Relaxed surfaces of MgN2Be8C3 (P-3m1)

Miller indices refer to the conventional cell with roughly a = 3.0 Å, c = 12.5 Å. A slab's termination, or an adsorbate's site, needn't be the most stable one. Unless it was free, the lattice is the bulk crystal's, which may come from another functional.

A (01-12) slab (40 Be, 15 C, 5 Mg and 10 N atoms), relaxed in r2SCAN:
70
Lattice="3.014 0 0 0 13.5804 0 0 0 25.7271" pbc="T T F"
Be 0 7.53 7.39
Be 1.507 10.239 7.424
Be 1.507 4.861 7.548
Be 0 2.197 7.773
C 1.507 8.444 7.827
N 0 10.967 7.804
C 0 5.782 7.957
C 1.507 3.128 8.146
Mg 1.507 12.681 8.061
N 0 0.641 8.395
Be 0 9.301 8.449
Be 1.507 6.683 8.541
Be 0 4.036 8.706
Be 1.507 1.398 8.96
Be 0 11.192 9.593
Be 1.507 8.509 9.747
Be 0 5.872 9.873
Be 1.507 3.241 10.053
N 1.507 11.954 10.202
C 0 9.423 10.294
C 1.507 6.786 10.43
Mg 0 0.013 10.477
C 0 4.152 10.594
N 1.507 1.64 10.754
Be 1.507 10.338 10.863
Be 0 7.689 11.011
Be 1.507 5.059 11.161
Be 0 2.413 11.349
Be 1.507 12.175 11.983
Be 0 9.52 12.145
Be 1.507 6.882 12.299
Be 0 4.248 12.455
N 0 12.952 12.595
C 1.507 10.43 12.711
Mg 1.507 1.003 12.864
C 0 7.794 12.864
C 1.507 5.157 13.016
N 0 2.635 13.132
Be 0 11.339 13.272
Be 1.507 8.706 13.428
Be 0 6.067 13.582
Be 1.507 3.412 13.744
Be 0 13.174 14.378
Be 1.507 10.528 14.566
Be 0 7.898 14.716
Be 1.507 5.249 14.865
N 1.507 0.367 14.974
C 0 11.435 15.133
Mg 0 1.994 15.25
C 1.507 8.801 15.297
C 0 6.164 15.433
N 1.507 3.633 15.525
Be 1.507 12.346 15.674
Be 0 9.715 15.854
Be 1.507 7.078 15.981
Be 0 4.396 16.134
Be 1.507 0.609 16.767
Be 0 11.552 17.021
Be 1.507 8.905 17.186
N 0 1.366 17.332
Be 0 6.286 17.278
C 1.507 12.459 17.581
Mg 1.507 2.906 17.666
C 0 9.805 17.77
N 0 4.62 17.923
C 1.507 7.143 17.9
Be 0 13.39 17.954
Be 1.507 10.727 18.179
Be 1.507 5.348 18.303
Be 0 8.057 18.337

A (0001) slab (8 Be, 3 C, 1 Mg and 2 N atoms), relaxed in r2SCAN with the first 5 atoms held:
14
Lattice="3.014 0 0 -1.507 2.6102 0 0 0 25.5923" pbc="T T F"
Be 0 1.74 10.909
Be 0 0 12.165
C 0 1.74 12.79
Be 1.507 0.87 13.411
Be 0 1.74 14.675
Be 0 1.74 7.268
C 1.507 0.87 7.749
Be 0 0 8.378
Be 1.507 0.87 9.671
C 0 0 10.283
N 1.507 0.87 15.161
Mg 0 0 16.557
N 0 1.74 18.005
Be 1.507 0.87 18.34

A (01-13) slab (40 Be, 15 C, 5 Mg and 10 N atoms), relaxed in r2SCAN with the first 28 atoms held:
70
Lattice="3.014 0 0 -1.507 14.7815 0 0 0 25.6172" pbc="T T F"
Be 0 6.488 10.778
Mg 1.507 1.383 10.889
N 0 3.024 10.889
N 1.507 14.523 10.888
Be 1.507 11.059 10.999
Be 1.507 3.898 11.369
C 0 12.05 11.407
Be 0 8.475 11.588
Be 1.507 13.037 11.816
C 1.507 9.465 11.995
Be 1.507 5.892 12.175
Be 0 10.454 12.403
Be 0 0.25 12.622
C 0 6.88 12.584
Be 1.507 7.87 12.991
N 1.507 1.124 13.102
Mg 0 2.765 13.102
N 1.507 4.407 13.103
Be 0 12.442 13.213
Be 0 5.281 13.583
C 1.507 13.433 13.62
Be 1.507 9.858 13.801
Be 0 14.42 14.03
C 0 10.848 14.209
Be 0 7.275 14.389
Be 1.507 11.837 14.617
Be 1.507 1.633 14.835
C 1.507 8.262 14.798
Be 0 5.591 7.202
C 1.507 6.564 7.537
Be 1.507 3.065 7.89
Be 0 7.432 7.864
C 0 4.024 8.122
Be 1.507 12.389 8.435
Be 1.507 5.026 8.519
Mg 0 0.105 8.65
N 1.507 1.636 8.748
N 0 13.162 8.691
Be 0 9.768 8.865
C 1.507 10.701 9.15
Be 0 2.495 9.177
Be 1.507 7.059 9.304
Be 0 11.658 9.612
C 0 8.12 9.666
Be 0 4.498 9.964
Be 1.507 9.053 10.132
C 1.507 5.502 10.371
Be 0 13.685 10.419
Be 0 9.247 15.181
N 0 2.474 15.263
Mg 1.507 4.14 15.286
N 0 5.802 15.287
Be 1.507 13.833 15.48
Be 1.507 6.638 15.772
C 0 14.772 15.936
Be 0 11.215 16.05
Be 0 1.034 16.289
C 1.507 12.207 16.477
Be 1.507 8.681 16.593
Be 0 13.133 16.744
Be 0 3.053 16.993
C 0 9.634 17.056
Be 1.507 10.597 17.34
N 1.507 3.929 17.411
Mg 0 5.445 17.524
N 1.507 7.168 17.499
Be 1.507 0.68 17.732
Be 0 7.941 17.759
C 0 1.553 18.044
Be 1.507 2.534 18.334
